Relaxed surfaces of Fe7Ni5 (Cmmm)

Miller indices refer to the conventional cell with roughly a = 5.2 Å, b = 15.5 Å, c = 3.4 Å. A slab's termination, or an adsorbate's site, needn't be the most stable one. Unless it was free, the lattice is the bulk crystal's, which may come from another functional.

A (111) slab (28 Fe and 20 Ni atoms, net moment 96.9 μB), relaxed in r2SCAN with the first 20 atoms held:
48
Lattice="6.3037 0 0 -2.2868 7.8567 0 0 0 24.7662" pbc="T T F"
Fe 4.574 2.112 10.313
Fe 0.256 5.939 10.281
Fe 2.543 0.664 10.751
Ni 4.574 4.595 10.765
Ni 2.565 3.173 11.221
Ni -1.73 7.101 11.221
Ni 0.557 1.751 11.677
Fe 2.587 5.682 11.692
Fe 0.557 4.234 12.129
Fe 4.874 0.407 12.161
Ni 4.852 2.921 12.605
Fe 0.557 6.85 12.605
Fe -1.474 5.436 13.049
Fe 2.844 1.609 13.081
Fe 0.813 0.16 13.518
Ni 2.844 4.092 13.533
Ni 0.835 2.669 13.989
Ni 2.844 6.598 13.989
Ni 5.13 1.247 14.445
Fe 0.857 5.179 14.459
Ni 2.296 4.059 7.247
Fe 0.046 0.102 7.266
Fe 0.232 2.681 7.616
Fe 1.998 6.474 7.566
Fe 4.281 1.228 7.946
Ni 0.102 5.084 8.072
Ni 0.024 7.613 8.448
Ni 4.433 3.632 8.451
Fe 4.338 6.125 8.831
Ni 2.314 2.249 8.887
Fe 0.318 0.898 9.44
Fe 2.326 4.717 9.398
Fe 2.308 7.356 9.808
Ni 0.294 3.407 9.871
Fe 5.099 3.732 14.859
Fe 0.851 7.764 14.932
Ni 3.062 2.445 15.338
Fe -1.201 6.36 15.334
Fe 1.019 1.193 15.941
Fe 3.079 4.985 15.906
Ni 1.02 3.599 16.302
Fe 3.058 7.529 16.397
Ni 5.181 2.195 16.708
Ni 1.024 6.087 16.715
Ni 3.238 0.739 17.088
Fe -0.975 4.625 17.118
Fe 3.04 3.118 17.54
Fe -0.991 7.218 17.524

A (221) slab (42 Fe and 30 Ni atoms, net moment 145.2 μB), relaxed in r2SCAN with the first 28 atoms held:
72
Lattice="8.1827 0 0 1.7617 8.3276 0 0 0 25.8864" pbc="T T F"
Fe 6.421 2.149 10.771
Ni 7.302 6.313 10.771
Fe 8.109 3.984 11.093
Fe 8.973 8.118 11.132
Ni 1.525 5.804 11.434
Fe 0.75 1.618 11.463
Ni 2.33 3.458 11.777
Ni 3.211 7.622 11.777
Ni 3.134 1.113 12.119
Fe 3.91 5.299 12.09
Fe 5.631 7.127 12.422
Fe 4.733 2.933 12.46
Ni 5.54 0.604 12.782
Fe 6.421 4.768 12.782
Fe 7.211 2.409 13.143
Fe 8.109 6.603 13.104
Ni 7.946 0.095 13.445
Fe 8.932 4.237 13.474
Ni 1.449 1.914 13.788
Ni 2.33 6.078 13.788
Ni 3.134 3.732 14.131
Fe 3.91 7.918 14.102
Fe 3.869 1.418 14.433
Fe 4.733 5.552 14.472
Ni 5.54 3.223 14.794
Fe 6.421 7.387 14.794
Fe 6.347 0.894 15.116
Fe 7.211 5.028 15.154
Fe 0.828 2.791 7.252
Fe 1.616 7.037 7.284
Fe 2.589 4.544 7.526
Ni 1.561 0.401 7.589
Ni 3.176 2.222 7.908
Ni 4.056 6.397 7.887
Fe 5.649 8.255 8.091
Ni 4.856 4.1 8.227
Fe 5.618 1.853 8.332
Fe 6.493 5.921 8.362
Ni 7.295 3.614 8.745
Fe 8.058 7.841 8.771
Fe 8.041 1.268 9.009
Fe 8.927 5.438 9.01
Ni 1.501 3.131 9.448
Fe 2.494 7.276 9.492
Ni 2.328 0.799 9.816
Ni 3.171 4.957 9.808
Fe 3.919 2.662 10.103
Ni 4.908 6.79 10.126
Fe 5.645 4.516 10.415
Fe 4.725 0.316 10.457
Ni 7.948 2.735 15.42
Fe 8.934 6.86 15.473
Ni 0.544 0.4 15.752
Ni 1.482 4.548 15.786
Fe 2.171 2.222 16.078
Ni 3.159 6.384 16.105
Fe 3.902 4.041 16.44
Fe 4.763 8.194 16.45
Fe 4.75 1.729 16.922
Ni 5.551 5.888 16.905
Fe 6.396 3.575 17.144
Fe 7.262 7.631 17.211
Ni 8.017 5.377 17.378
Fe 7.196 1.212 17.518
Ni 8.79 3.062 17.678
Ni 9.679 7.222 17.691
Ni 1.375 0.684 17.998
Fe 2.167 4.877 18.091
Fe 3.818 6.721 18.408
Fe 2.885 2.435 18.456
Ni 3.759 0.182 18.607
Fe 4.521 4.254 18.702

A (021) slab (28 Fe and 20 Ni atoms, net moment 97.1 μB), relaxed in r2SCAN:
48
Lattice="5.3694 0 0 2.6847 8.4056 0 0 0 25.3395" pbc="T T F"
Fe 2.685 3.213 7.253
Ni 5.369 3.509 7.259
Fe 4.004 7.646 7.285
Fe 6.735 7.646 7.285
Ni 1.254 1.545 8.064
Ni 4.116 1.545 8.064
Fe 2.685 5.709 8.088
Ni 5.369 5.844 8.159
Fe 1.318 3.93 9.137
Fe 4.051 3.93 9.137
Ni 5.369 8.178 9.14
Fe 2.685 8.213 9.218
Fe 2.685 2.053 10.022
Fe 4.05 6.349 10.147
Fe 6.688 6.349 10.147
Ni 5.369 2.145 10.183
Ni 1.38 0.319 11.179
Ni 3.99 0.319 11.179
Fe 2.685 4.509 11.157
Ni 5.369 4.505 11.161
Fe 1.33 2.655 12.149
Fe 4.039 2.655 12.149
Ni 5.369 6.849 12.148
Fe 2.685 6.971 12.165
Fe 2.685 0.759 13.175
Ni 5.369 0.88 13.192
Fe 4.039 5.074 13.19
Fe 6.7 5.074 13.19
Fe 2.685 3.22 14.182
Ni 5.369 3.224 14.179
Ni 3.99 7.41 14.16
Ni 6.749 7.41 14.16
Fe 1.319 1.38 15.192
Fe 4.05 1.38 15.192
Ni 5.369 5.584 15.157
Fe 2.685 5.676 15.318
Fe 5.369 7.922 16.121
Fe 1.318 3.799 16.203
Fe 4.051 3.799 16.203
Ni 2.685 7.957 16.2
Ni 5.369 1.886 17.18
Fe 2.685 2.02 17.252
Ni 4.116 6.184 17.276
Ni 6.623 6.184 17.276
Fe 1.365 0.083 18.055
Fe 4.004 0.083 18.055
Ni 5.369 4.221 18.081
Fe 2.685 4.517 18.087
